Relaxed structures: Fm-3m K2S(111) on P63/mmc MoSe2(0001)

4 cells of K2S(111) on 9 of MoSe2(0001), with [01-1] along [11-20]; the film is strained by −4.7% and −4.7% in the plane and +4.6% along its normal. The learned potential PET-MAD placed the film on the substrate, for up to three pairs of terminations. DFT then relaxed up to 6 Å on each side of the interface, with the rest of the substrate held and the rest of the film rigid, and the same atoms of each slab alone.

The interface (40 K, 36 Mo, 20 S and 72 Se atoms), relaxed in r2SCAN+rVV10:
168
Lattice="9.9299 0 0 -4.9649 8.5995 0 0 0 60.48" pbc="T T F"
Se 1.66 0.955 7.071
Se 4.97 0.955 7.071
Se 8.28 0.955 7.071
Se 0.005 3.822 7.071
Se 3.315 3.822 7.071
Se 6.625 3.822 7.071
Se -1.65 6.688 7.071
Se 1.66 6.688 7.071
Se 4.97 6.688 7.071
Mo 0.003 1.91 8.726
Mo 3.313 1.91 8.726
Mo 6.623 1.91 8.726
Mo -1.652 4.777 8.726
Mo 1.658 4.777 8.726
Mo 4.968 4.777 8.726
Mo -3.307 7.643 8.726
Mo 0.003 7.643 8.726
Mo 3.313 7.643 8.726
Se 1.657 0.954 10.375
Se 4.967 0.954 10.375
Se 8.277 0.954 10.375
Se 0.002 3.82 10.375
Se 3.312 3.82 10.375
Se 6.622 3.82 10.375
Se -1.653 6.687 10.375
Se 1.657 6.687 10.375
Se 4.967 6.687 10.375
Se 0 1.911 13.66
Se 3.31 1.911 13.66
Se 6.62 1.911 13.66
Se -1.655 4.777 13.66
Se 1.655 4.777 13.66
Se 4.965 4.777 13.66
Se -3.31 7.644 13.66
Se 0 7.644 13.66
Se 3.31 7.644 13.66
Mo 1.655 0.956 15.319
Mo 4.965 0.956 15.319
Mo 8.275 0.956 15.319
Mo 0 3.822 15.319
Mo 3.31 3.822 15.319
Mo 6.62 3.822 15.319
Mo -1.655 6.689 15.319
Mo 1.655 6.689 15.319
Mo 4.965 6.689 15.319
Se 0 1.911 16.978
Se 3.31 1.911 16.978
Se 6.62 1.911 16.978
Se -1.655 4.777 16.978
Se 1.655 4.777 16.978
Se 4.965 4.777 16.978
Se -3.31 7.644 16.978
Se 0 7.644 16.978
Se 3.31 7.644 16.978
Se 1.655 0.956 20.223
Se 4.965 0.956 20.223
Se 8.275 0.956 20.223
Se 0 3.822 20.223
Se 3.31 3.822 20.223
Se 6.62 3.822 20.223
Se -1.655 6.689 20.223
Se 1.655 6.689 20.223
Se 4.965 6.689 20.223
Mo 0 1.911 21.882
Mo 3.31 1.911 21.882
Mo 6.62 1.911 21.882
Mo -1.655 4.777 21.882
Mo 1.655 4.777 21.882
Mo 4.965 4.777 21.882
Mo -3.31 7.644 21.882
Mo 0 7.644 21.882
Mo 3.31 7.644 21.882
Se 1.655 0.956 23.541
Se 4.965 0.956 23.541
Se 8.275 0.956 23.541
Se 0 3.822 23.541
Se 3.31 3.822 23.541
Se 6.62 3.822 23.541
Se -1.655 6.689 23.541
Se 1.655 6.689 23.541
Se 4.965 6.689 23.541
Se 0.01 1.901 26.772
Se 3.307 1.901 26.771
Se 6.624 1.902 26.764
Se -1.649 4.763 26.771
Se 1.659 4.757 26.773
Se 4.967 4.763 26.77
Se -3.306 7.632 26.769
Se 0.001 7.627 26.764
Se 3.317 7.628 26.764
Mo 1.659 0.939 28.432
Mo 4.964 0.944 28.416
Mo 8.284 0.943 28.418
Mo 0.003 3.809 28.435
Mo 3.315 3.81 28.434
Mo 6.624 3.815 28.424
Mo -1.656 6.672 28.424
Mo 1.66 6.67 28.419
Mo 4.973 6.672 28.424
Se -0.001 1.894 30.089
Se 3.32 1.894 30.086
Se 6.623 1.889 30.058
Se -1.652 4.764 30.094
Se 1.659 4.769 30.092
Se 4.97 4.764 30.094
Se -3.306 7.629 30.094
Se 0.011 7.636 30.062
Se 3.307 7.636 30.065
K 1.73 2.71 33.151
K 6.703 2.744 33.233
K -0.78 6.975 33.207
K 4.246 6.981 33.189
S -0.741 4.134 34.429
S 4.21 4.137 34.42
S -3.233 8.441 34.41
S 1.733 8.434 34.377
K 4.215 1.268 35.562
K 9.18 1.263 35.567
K 1.736 5.576 35.571
K 6.698 5.574 35.594
K 1.728 8.441 37.641
K -0.749 4.138 37.654
K 4.207 4.138 37.653
K -3.236 8.446 37.651
S 4.211 1.275 38.842
S 9.176 1.275 38.842
S 1.729 5.574 38.842
S 6.694 5.574 38.842
K 1.728 2.707 40.012
K 6.693 2.707 40.012
K -0.754 7.007 40.012
K 4.211 7.007 40.012
K 4.211 1.274 42.121
K 9.176 1.274 42.121
K 1.729 5.574 42.121
K 6.693 5.574 42.121
S 1.729 2.708 43.291
S 6.694 2.708 43.291
S -0.754 7.008 43.291
S 4.211 7.008 43.291
K -0.754 4.14 44.46
K 4.211 4.14 44.46
K -3.237 8.44 44.46
K 1.728 8.44 44.46
K 1.729 2.707 46.569
K 6.693 2.707 46.569
K -0.754 7.007 46.569
K 4.211 7.007 46.569
S -0.754 4.141 47.739
S 4.211 4.141 47.739
S -3.236 8.441 47.739
S 1.729 8.441 47.739
K 4.211 1.276 48.895
K 9.176 1.276 48.895
K 1.728 5.576 48.895
K 6.693 5.576 48.895
K -0.755 4.156 50.977
K 4.21 4.156 50.977
K -3.237 8.455 50.977
K 1.728 8.455 50.977
S 4.208 1.291 52.167
S 9.173 1.291 52.167
S 1.726 5.59 52.167
S 6.691 5.59 52.167
K 1.725 2.721 53.375
K 6.69 2.721 53.375
K -0.757 7.021 53.375
K 4.208 7.021 53.375

The strained slab of Fm-3m K2S(111) alone (40 K and 20 S atoms), relaxed in r2SCAN+rVV10:
60
Lattice="9.9299 0 0 -4.9649 8.5995 0 0 0 33.6" pbc="T T F"
K 1.732 2.71 6.718
K 6.689 2.709 6.715
K -0.765 7.012 6.714
K 4.203 7.011 6.718
S -0.756 4.14 7.925
S 4.212 4.142 7.922
S -3.241 8.444 7.927
S 1.72 8.437 7.918
K 4.205 1.275 9.117
K 9.166 1.28 9.115
K 1.729 5.573 9.115
K 6.691 5.575 9.116
K -0.76 4.148 11.189
K 4.204 4.147 11.196
K -3.242 8.449 11.195
K 1.726 8.446 11.189
S 4.207 1.282 12.354
S 9.171 1.282 12.354
S 1.724 5.581 12.354
S 6.689 5.581 12.354
K 1.724 2.714 13.523
K 6.689 2.714 13.523
K -0.759 7.014 13.523
K 4.206 7.014 13.523
K 4.206 1.281 15.632
K 9.171 1.281 15.632
K 1.724 5.581 15.632
K 6.689 5.581 15.632
S 1.724 2.715 16.802
S 6.689 2.715 16.802
S -0.759 7.015 16.802
S 4.206 7.015 16.802
K -0.759 4.147 17.972
K 4.206 4.147 17.972
K -3.241 8.447 17.972
K 1.724 8.447 17.972
K 1.724 2.714 20.081
K 6.689 2.714 20.081
K -0.759 7.014 20.081
K 4.206 7.014 20.081
S -0.759 4.148 21.25
S 4.206 4.148 21.25
S -3.241 8.448 21.25
S 1.724 8.448 21.25
K 4.206 1.284 22.406
K 9.171 1.284 22.406
K 1.724 5.583 22.406
K 6.689 5.583 22.406
K -0.759 4.163 24.488
K 4.205 4.163 24.488
K -3.242 8.462 24.488
K 1.723 8.462 24.488
S 4.204 1.298 25.678
S 9.169 1.298 25.678
S 1.721 5.597 25.678
S 6.686 5.597 25.678
K 1.72 2.728 26.886
K 6.685 2.728 26.886
K -0.762 7.028 26.886
K 4.203 7.028 26.886
